Relaxed surfaces of Er3Ru2SiGe2 (Cmcm)

Miller indices refer to the conventional cell with roughly a = 4.2 Å, b = 10.7 Å, c = 13.7 Å. A slab's termination, or an adsorbate's site, needn't be the most stable one. Unless it was free, the lattice is the bulk crystal's, which may come from another functional.

A (010) slab with N added as an adsorbate (Er24Ge16NRu16Si8), relaxed in RPBE with the first 36 atoms held:
65
Lattice="8.5403 0 0 0 13.8551 0 0 0 24.3868" pbc="T T F"
Er 0 1.537 6.606
Er 4.27 1.537 6.606
Er 0 5.391 6.606
Er 4.27 5.391 6.606
Ge 2.135 7.532 6.716
Ge 6.405 7.532 6.716
Ge 2.135 13.251 6.716
Ge 6.405 13.251 6.716
Er 2.135 10.391 7.087
Er 6.405 10.391 7.087
Si 2.135 3.464 7.475
Si 6.405 3.464 7.475
Ru 0 8.083 7.886
Ru 4.27 8.083 7.886
Ru 0 12.7 7.886
Ru 4.27 12.7 7.886
Ru 2.135 1.185 8.583
Ru 6.405 1.185 8.583
Ru 2.135 5.743 8.583
Ru 6.405 5.743 8.583
Si 0 10.391 9.029
Si 4.27 10.391 9.029
Er 0 3.464 9.466
Er 4.27 3.464 9.466
Ge 0 0.553 9.707
Ge 4.27 0.553 9.707
Ge 0 6.375 9.707
Ge 4.27 6.375 9.707
Er 2.135 8.521 10.037
Er 6.405 8.521 10.037
Er 2.135 12.262 10.037
Er 6.405 12.262 10.037
Er 2.135 1.593 11.85
Er 6.405 1.593 11.85
Er 2.135 5.334 11.85
Er 6.405 5.334 11.85
Ge 0.002 7.486 12.193
Ge 4.263 7.475 12.177
Ge 0.002 13.296 12.194
Ge 4.263 13.308 12.177
Er 4.272 10.392 12.364
Er 8.434 10.391 12.415
Si 0.004 3.464 12.82
Si 4.273 3.464 12.893
Ru 2.14 8.122 13.32
Ru 6.382 8.136 13.3
Ru 6.381 12.648 13.301
Ru 2.14 12.661 13.321
Ru 4.261 1.169 13.985
Ru 8.538 1.158 14.007
Ru 4.262 5.759 13.985
Ru 8.538 5.77 14.008
Si 2.066 10.391 14.309
Si 6.377 10.391 14.391
Er 2.092 3.464 14.793
Er 6.45 3.465 14.798
Ge 2.152 0.607 15.162
Ge 6.39 0.611 15.151
Ge 2.153 6.321 15.161
Ge 6.39 6.319 15.151
Er 0.017 8.428 15.265
Er 0.016 12.354 15.265
Er 4.367 8.527 15.424
Er 4.371 12.255 15.429
N 5.4 10.389 15.903

A (010) slab with N added as an adsorbate (Er24Ge16NRu16Si8), relaxed in RPBE with the first 36 atoms held:
65
Lattice="8.5403 0 0 0 13.8551 0 0 0 24.3868" pbc="T T F"
Er 0 1.537 6.606
Er 4.27 1.537 6.606
Er 0 5.391 6.606
Er 4.27 5.391 6.606
Ge 2.135 7.532 6.716
Ge 6.405 7.532 6.716
Ge 2.135 13.251 6.716
Ge 6.405 13.251 6.716
Er 2.135 10.391 7.087
Er 6.405 10.391 7.087
Si 2.135 3.464 7.475
Si 6.405 3.464 7.475
Ru 0 8.083 7.886
Ru 4.27 8.083 7.886
Ru 0 12.7 7.886
Ru 4.27 12.7 7.886
Ru 2.135 1.185 8.583
Ru 6.405 1.185 8.583
Ru 2.135 5.743 8.583
Ru 6.405 5.743 8.583
Si 0 10.391 9.029
Si 4.27 10.391 9.029
Er 0 3.464 9.466
Er 4.27 3.464 9.466
Ge 0 0.553 9.707
Ge 4.27 0.553 9.707
Ge 0 6.375 9.707
Ge 4.27 6.375 9.707
Er 2.135 8.521 10.037
Er 6.405 8.521 10.037
Er 2.135 12.262 10.037
Er 6.405 12.262 10.037
Er 2.135 1.593 11.85
Er 6.405 1.593 11.85
Er 2.135 5.334 11.85
Er 6.405 5.334 11.85
Ge 4.301 7.473 12.196
Ge 8.509 7.473 12.196
Ge 4.302 13.308 12.196
Ge 8.509 13.308 12.196
Er 4.494 10.391 12.378
Er 8.316 10.391 12.378
Si 4.281 3.464 12.877
Si 8.53 3.464 12.877
Ru 2.135 8.087 13.211
Ru 2.135 12.698 13.212
Ru 6.405 8.138 13.326
Ru 6.405 12.645 13.331
Ru 0.008 1.148 14.02
Ru 4.262 1.148 14.02
Ru 0.008 5.78 14.02
Ru 4.262 5.78 14.02
Si 2.135 10.393 13.986
Si 6.405 10.39 14.565
Er 2.135 3.464 14.804
Er 6.405 3.465 14.822
Ge 6.405 0.558 15.129
Ge 6.405 6.373 15.127
Ge 2.135 0.598 15.191
Ge 2.135 6.33 15.191
Er 0.288 8.649 15.371
Er 3.982 8.649 15.371
Er 0.28 12.141 15.366
Er 3.99 12.141 15.366
N 2.135 10.384 15.82
